Relaxed point defects in Cu2Nb8O21 (C2/m)

Each is one defect in a periodic cell, named by the atoms that it adds and removes. Nearby atoms may have rearranged, and its site needn't be the most stable one. Unless it was free, the lattice is the bulk crystal's, which may come from another functional.

One interstitial Mg atom (Cu6MgNb24O63, charge +1, atomic moments summing to 0.9 μB), loosely relaxed in r2SCAN:
94
Lattice="-1.8122 0 10.0304 10.5738 0 -0.0021 5.2869 9.6492 -0.001" pbc="T T T"
Cu 5.342 1.627 0.025
Cu 5.286 4.818 0.009
Cu 10.605 8.016 0.039
Nb 7.757 0.001 0.589
Nb 2.558 3.212 0.641
Nb 7.841 6.435 0.641
O 9.82 0.003 0.937
O 2.584 1.154 1.06
O 7.927 2.048 1.052
O 4.541 3.22 1.077
O 11.256 3.208 1.108
O 7.919 4.384 1.069
O 13.225 5.262 1.068
O 5.967 6.435 1.115
O 9.824 6.435 1.075
O 13.196 7.598 1.052
O 7.854 8.494 1.063
O 11.183 9.645 1.08
O 7.884 0 2.682
Nb 7.959 3.215 2.72
Nb 13.247 6.431 2.719
Nb 7.97 9.647 2.722
O 2.627 3.208 2.751
O 7.912 6.445 2.754
Nb 15.19 9.647 2.926
O 4.232 1.199 3.089
O 6.383 2.021 3.127
O 9.533 2.026 3.068
Nb 4.691 3.217 3.144
O 9.509 4.425 3.129
O 4.225 5.233 3.147
O 11.666 5.242 3.14
Nb 9.975 6.438 3.149
O 4.245 7.63 3.061
O 11.669 7.622 3.14
O 9.52 8.457 3.099
O 6.38 4.403 3.157
O 1.113 1.171 3.344
Nb 11.227 3.232 3.346
Nb 5.943 6.424 3.358
O 6.399 8.486 3.373
Nb 11.214 9.648 3.354
O 9.605 0.01 4.946
O 7.966 3.21 4.859
O 2.678 6.428 4.86
O 2.843 0.008 5.008
O 4.369 3.171 5.013
O 9.669 6.478 5.014
Mg 0.949 0.078 5.063
O 11.384 3.182 5.147
O 11.355 9.648 5.141
O 6.096 6.442 5.156
Nb 8.103 3.23 6.647
Nb 2.817 6.414 6.648
O 7.648 1.211 6.841
O 12.932 8.436 6.824
Nb 14.578 9.64 6.826
O 4.595 1.211 6.943
O 2.416 2.018 6.918
O 9.813 2.006 6.881
Nb 4.083 3.234 6.886
O 2.377 4.4 6.871
O 9.824 4.403 6.865
O 4.537 5.233 6.894
O 7.668 5.25 6.86
Nb 9.37 6.402 6.891
O 4.523 7.629 6.861
O 7.704 7.63 6.93
Nb 8.271 9.642 6.864
O 9.883 8.423 6.956
O 0.862 -0.001 7.069
Nb 0.803 3.201 7.286
O 6.132 3.239 7.262
Nb 6.089 6.443 7.285
O 11.42 6.404 7.264
Nb 11.423 9.647 7.285
O 6.157 1.17 8.936
O 0.813 2.025 8.937
O 4.209 3.206 8.949
O 8.086 3.238 8.906
O 0.807 4.364 8.943
O 6.118 5.283 8.944
O 2.801 6.409 8.909
O 9.496 6.434 8.946
O 6.079 7.621 8.935
O 11.456 8.476 8.937
O 4.199 9.642 8.873
O 8.017 9.648 8.948
Nb 6.211 3.224 9.371
Nb 11.5 6.42 9.371
Nb 6.117 9.648 9.385
Cu 8.765 1.63 9.981
Cu 8.755 4.83 10.019
Cu 3.457 8.015 9.975

One interstitial Mg atom (Cu16MgNb64O168, charge +2), relaxed in r2SCAN:
249
Lattice="-8.7616 0 -10.0284 -12.386 0 10.0325 -1.8122 12.8655 10.0304" pbc="T T T"
O -9.471 0.008 -8.935
O -11.391 0.004 -7.258
Nb -9.337 0.007 -6.868
O -7.642 1.189 -6.86
O -9.794 2.019 -6.879
O -11.369 3.19 -5.134
O -9.657 6.432 -4.998
O -7.937 3.216 -4.873
Nb -11.231 3.194 -3.345
O -6.365 2.003 -3.159
O -14.804 1.188 -3.14
O -11.661 1.174 -3.122
O -4.227 1.173 -3.117
O -9.505 1.999 -3.127
O -9.512 4.384 -3.12
O -6.365 4.389 -3.142
O -11.668 5.218 -3.148
Nb -9.945 6.369 -3.132
O -13.212 3.197 -2.757
O -7.895 6.394 -2.753
Nb -2.675 0.074 -2.685
Nb -7.942 3.185 -2.739
O -13.249 1.155 -1.071
O -7.909 2.028 -1.079
O -15.132 3.224 -1.08
O -11.263 3.205 -1.095
O -4.547 3.207 -1.085
O -7.923 4.361 -1.075
O -13.221 5.268 -1.082
O -9.81 6.442 -1.066
O -13.258 7.611 -1.09
O -11.261 9.658 -1.099
O -2.652 1.189 -1.039
Nb -13.141 3.212 -0.646
Nb -7.81 6.413 -0.643
Cu -15.883 1.609 -0.028
Cu -10.54 1.6 -0.007
Cu -5.287 1.604 0.001
Cu -15.86 4.825 0.002
Cu -10.562 4.819 0
Cu -5.257 4.821 0.012
Cu -10.539 11.266 0.035
Cu -10.474 8.02 0.052
Nb -13.279 6.436 0.643
Nb -8.012 9.636 0.635
Nb -2.703 0.011 0.673
Nb -18.577 3.213 0.653
Nb -7.987 3.203 0.65
O -4.58 0.007 1.113
O -18.512 1.153 1.076
O -7.884 1.155 1.079
O -13.197 2.048 1.08
O -2.607 2.066 1.097
O -16.583 3.197 1.083
O -9.862 3.206 1.1
O -5.989 3.216 1.091
O -13.183 4.384 1.076
O -7.893 5.259 1.077
O -15.153 6.429 1.102
O -11.291 6.422 1.081
O -4.578 6.45 1.115
O -7.84 7.598 1.088
O -13.162 8.495 1.058
O -9.882 9.64 1.096
O -13.192 10.814 1.066
Nb -13.16 3.229 2.74
Nb -18.459 6.441 2.743
Nb -7.883 6.414 2.745
Nb -13.17 9.653 2.741
O -13.212 0.018 2.75
O -18.498 3.225 2.767
O -7.916 3.22 2.763
Nb -2.588 3.22 2.761
O -13.204 6.439 2.756
O -7.923 9.649 2.769
Nb -11.149 0.009 3.146
O -16.921 1.212 3.113
O -9.458 1.188 3.146
O -14.762 2.045 3.135
O -11.61 2.015 3.132
Nb -16.452 3.244 3.148
Nb -5.858 3.216 3.149
O -14.746 4.415 3.146
O -20.035 5.246 3.147
O -9.468 5.243 3.122
O -6.313 5.245 3.132
Nb -11.155 6.435 3.146
O -16.9 7.632 3.136
O -9.459 7.63 3.135
O -14.746 8.461 3.12
O -11.619 8.452 3.144
Nb -16.436 9.65 3.133
Nb -5.911 9.622 3.065
O -14.744 10.843 3.139
O -11.622 10.848 3.14
O -9.467 11.666 3.123
Nb -15.213 0.068 3.249
O -6.328 1.198 3.152
O -4.174 2.029 3.152
O -11.616 4.412 3.151
O -4.167 4.415 3.168
O -1.04 4.418 3.168
O -16.902 5.24 3.152
O -6.349 7.639 3.212
Nb -4.613 0.004 3.365
Nb -20.47 3.219 3.37
Nb -9.893 3.213 3.357
Nb -15.182 6.438 3.358
Nb -4.608 6.438 3.363
Nb -9.919 9.647 3.364
O -13.193 3.191 4.887
O -18.472 6.426 4.882
O -7.922 6.379 4.881
O -13.192 9.642 4.887
O -7.879 12.833 4.876
O -16.736 3.166 5.021
O -6.2 3.224 5.015
O -11.465 6.43 5.016
O -16.741 9.642 5.009
O -5.983 9.714 5.03
O -11.454 12.846 5.029
O -9.751 3.217 5.147
O -15.031 6.448 5.145
O -9.769 9.67 5.148
O -4.439 6.478 5.155
O -15.035 12.862 5.155
Mg -4.335 10.841 5.338
Nb -13.043 3.211 6.676
Nb -18.314 6.412 6.669
Nb -7.769 6.395 6.669
Nb -13.045 9.639 6.675
Nb -7.741 12.836 6.665
Nb -18.323 12.861 6.669
O -8.22 8.437 6.825
Nb -2.348 9.551 6.801
O -5.958 11.624 6.811
O -13.476 1.16 6.902
O -11.334 1.995 6.881
O -8.199 2.009 6.885
Nb -17.068 3.217 6.891
Nb -6.502 3.2 6.885
O -11.331 4.398 6.891
O -8.191 4.386 6.912
O -16.597 5.22 6.87
O -13.482 5.228 6.881
O -6.033 5.224 6.881
Nb -11.791 6.416 6.886
O -16.603 7.618 6.893
O -13.477 7.613 6.9
O -6.065 7.611 6.879
O -21.825 8.411 6.883
O -18.747 8.442 6.87
O -11.326 8.439 6.889
Nb -17.049 9.637 6.874
Nb -6.547 9.585 6.901
O -18.742 10.833 6.901
O -11.332 10.836 6.907
O -8.167 10.812 6.884
O -16.604 11.66 6.891
O -13.479 11.665 6.897
Nb -11.788 12.855 6.9
O -2.847 7.584 6.965
O -4.421 9.624 7.215
O -15.015 3.196 7.276
Nb -9.783 3.198 7.289
Nb -15.055 6.433 7.292
O -9.741 6.409 7.27
Nb -4.486 6.416 7.286
Nb -20.287 9.642 7.294
O -15.016 9.638 7.272
Nb -9.794 9.642 7.289
O -9.709 12.841 7.262
Nb -15.06 12.853 7.294
O -13.072 3.203 8.934
O -18.324 6.416 8.925
O -11.66 6.428 8.947
O -7.787 6.437 8.923
O -9.743 8.474 8.943
O -16.935 9.643 8.942
O -13.073 9.647 8.931
O -6.365 9.668 8.908
O -9.74 10.804 8.949
O -4.451 11.716 8.949
O -7.747 12.839 8.914
O -18.362 12.864 8.925
O -9.771 2.037 8.95
O -9.764 4.37 8.956
O -15.043 5.271 8.959
O -15.043 7.598 8.963
O -20.266 8.473 8.954
O -20.304 10.8 8.956
O -15.037 11.689 8.966
O -11.626 12.854 8.953
Nb -14.939 3.238 9.405
Nb -9.663 6.421 9.383
Nb -14.944 9.643 9.398
Nb -4.387 9.656 9.375
Nb -20.238 12.858 9.379
Nb -9.626 12.852 9.38
Cu -12.347 1.603 10.047
Cu -12.36 4.824 10.038
Cu -17.624 8.034 10.003
Cu -12.363 8.038 10.032
Cu -7.104 8.033 10.044
Cu -12.372 11.245 10.021
Cu -17.656 11.257 9.994
Cu -7.105 11.264 10.056
Nb -15.087 6.436 10.69
Nb -9.817 9.642 10.675
Nb -15.073 12.864 10.678
O -11.691 3.219 11.147
O -14.988 4.397 11.127
O -9.701 5.265 11.112
O -13.091 6.436 11.133
O -9.723 7.598 11.105
O -14.92 8.48 11.119
O -11.69 9.647 11.14
O -7.806 9.641 11.098
O -18.362 9.659 11.1
O -15.084 10.801 11.138
O -20.282 11.683 11.101
O -9.703 11.691 11.104
O -13.104 12.839 11.104
O -16.98 12.857 11.133
O -15.018 6.444 12.808
Nb -14.967 9.63 12.784
O -9.731 9.651 12.788
Nb -20.28 12.856 12.762
Nb -9.685 12.859 12.77
O -16.58 8.471 13.106
O -18.705 11.673 13.136
O -11.285 11.678 13.149
Nb -12.962 6.429 13.186
O -11.28 7.632 13.179
O -13.439 8.461 13.239
O -13.447 10.852 13.191
O -8.134 11.665 13.165
O -16.556 10.853 13.311
Nb -11.711 9.658 13.394
O -9.715 12.842 14.911
O -15.094 9.642 15.01
O -13.291 12.838 15.046
O -16.863 12.831 15.125
O -11.549 9.684 15.181
O -15.34 11.625 16.822
Nb -13.6 12.839 16.913
O -13.13 10.819 16.962
O -11.553 12.846 17.293
O -13.483 12.837 18.969
